Relaxed structures: P63/mmc Zr2InN(0001) on Fm-3m Ni(111)

4 cells of Zr2InN(0001) on 7 of Ni(111), with [1-210] along [2-31]; the film is strained by −1.2% and −1.2% in the plane and +0.8% along its normal. The learned potential PET-MAD placed the film on the substrate, for up to three pairs of terminations. DFT then relaxed up to 6 Å on each side of the interface, with the rest of the substrate held and the rest of the film rigid, and the same atoms of each slab alone.

The interface (8 In, 8 N, 42 Ni and 16 Zr atoms), relaxed in r2SCAN+rVV10:
74
Lattice="-1.2265 6.3729 0 -4.9059 -4.2486 0 0 0 38.4" pbc="T T F"
Ni -4.906 -1.416 6.815
Ni -2.453 -1.416 6.815
Ni -3.679 0.708 6.815
Ni -1.226 0.708 6.815
Ni -4.906 2.832 6.815
Ni -2.453 2.832 6.815
Ni -1.226 4.957 6.815
Ni -4.906 -2.832 8.818
Ni -3.679 -0.708 8.818
Ni -1.226 -0.708 8.818
Ni -4.906 1.416 8.818
Ni -2.453 1.416 8.818
Ni -3.679 3.541 8.818
Ni -1.226 3.541 8.818
Ni -3.679 -2.124 10.821
Ni -4.906 0 10.821
Ni -2.453 0 10.821
Ni 0 0 10.821
Ni -3.679 2.124 10.821
Ni -1.226 2.124 10.821
Ni -2.453 4.249 10.821
Ni -4.899 -1.419 12.814
Ni -2.456 -1.418 12.824
Ni -3.677 0.71 12.827
Ni -1.224 0.706 12.827
Ni -4.906 2.833 12.814
Ni -2.456 2.827 12.815
Ni -1.228 4.962 12.813
Ni -4.886 -2.836 14.825
Ni -3.678 -0.697 14.828
Ni -1.241 -0.713 14.823
Ni -4.913 1.44 14.814
Ni -2.442 1.41 14.834
Ni -3.695 3.524 14.817
Ni -1.223 3.538 14.758
Ni -4.969 0.054 16.754
Ni -1.15 2.168 16.784
Ni -2.455 4.172 16.75
Ni -3.644 -2.102 16.912
Ni -2.462 0 16.917
Ni -0.051 0.012 16.898
Ni -3.679 2.094 16.905
Zr -4.323 -0.417 19.062
Zr -1.925 1.71 19.067
Zr -4.964 2.789 19.091
Zr -2.515 4.947 19.062
N -5.576 1.008 20.349
N -4.974 -2.17 20.354
N -2.513 -0.046 20.381
N -3.12 3.149 20.352
Zr -3.125 -1.819 21.61
Zr -0.674 0.306 21.611
Zr -3.741 1.366 21.61
Zr -1.287 3.493 21.599
In -4.351 -0.399 24.094
In -1.898 1.726 24.094
In -4.965 2.788 24.094
In -2.512 4.912 24.094
Zr -3.127 -1.816 26.578
Zr -0.674 0.308 26.578
Zr -3.74 1.371 26.578
Zr -1.287 3.495 26.578
N -4.966 -2.17 27.862
N -2.513 -0.045 27.862
N -5.579 1.017 27.862
N -3.126 3.141 27.862
Zr -4.354 -0.4 29.104
Zr -1.901 1.724 29.104
Zr -4.967 2.786 29.104
Zr -2.514 4.911 29.104
In -3.125 -1.814 31.618
In -0.672 0.31 31.618
In -3.738 1.373 31.618
In -1.285 3.497 31.618

The strained slab of P63/mmc Zr2InN(0001) alone (8 In, 8 N and 16 Zr atoms), relaxed in r2SCAN+rVV10:
32
Lattice="-1.2265 6.3729 0 -4.9059 -4.2486 0 0 0 25.6" pbc="T T F"
Zr -4.353 -0.387 6.552
Zr -1.9 1.737 6.552
Zr -4.966 2.799 6.552
Zr -2.513 4.923 6.552
N -4.969 -2.164 7.811
N -2.516 -0.039 7.811
N -5.582 1.023 7.811
N -3.129 3.147 7.811
Zr -3.132 -1.816 9.045
Zr -0.679 0.308 9.045
Zr -3.745 1.37 9.045
Zr -1.292 3.494 9.045
In -4.357 -0.396 11.536
In -1.904 1.728 11.536
In -4.97 2.791 11.536
In -2.517 4.915 11.536
Zr -3.132 -1.813 14.02
Zr -0.679 0.311 14.02
Zr -3.745 1.373 14.02
Zr -1.293 3.498 14.02
N -4.971 -2.167 15.304
N -2.518 -0.043 15.304
N -5.584 1.02 15.304
N -3.131 3.144 15.304
Zr -4.359 -0.397 16.546
Zr -1.906 1.727 16.546
Zr -4.972 2.789 16.546
Zr -2.519 4.914 16.546
In -3.13 -1.811 19.06
In -0.677 0.313 19.06
In -3.743 1.375 19.06
In -1.29 3.5 19.06
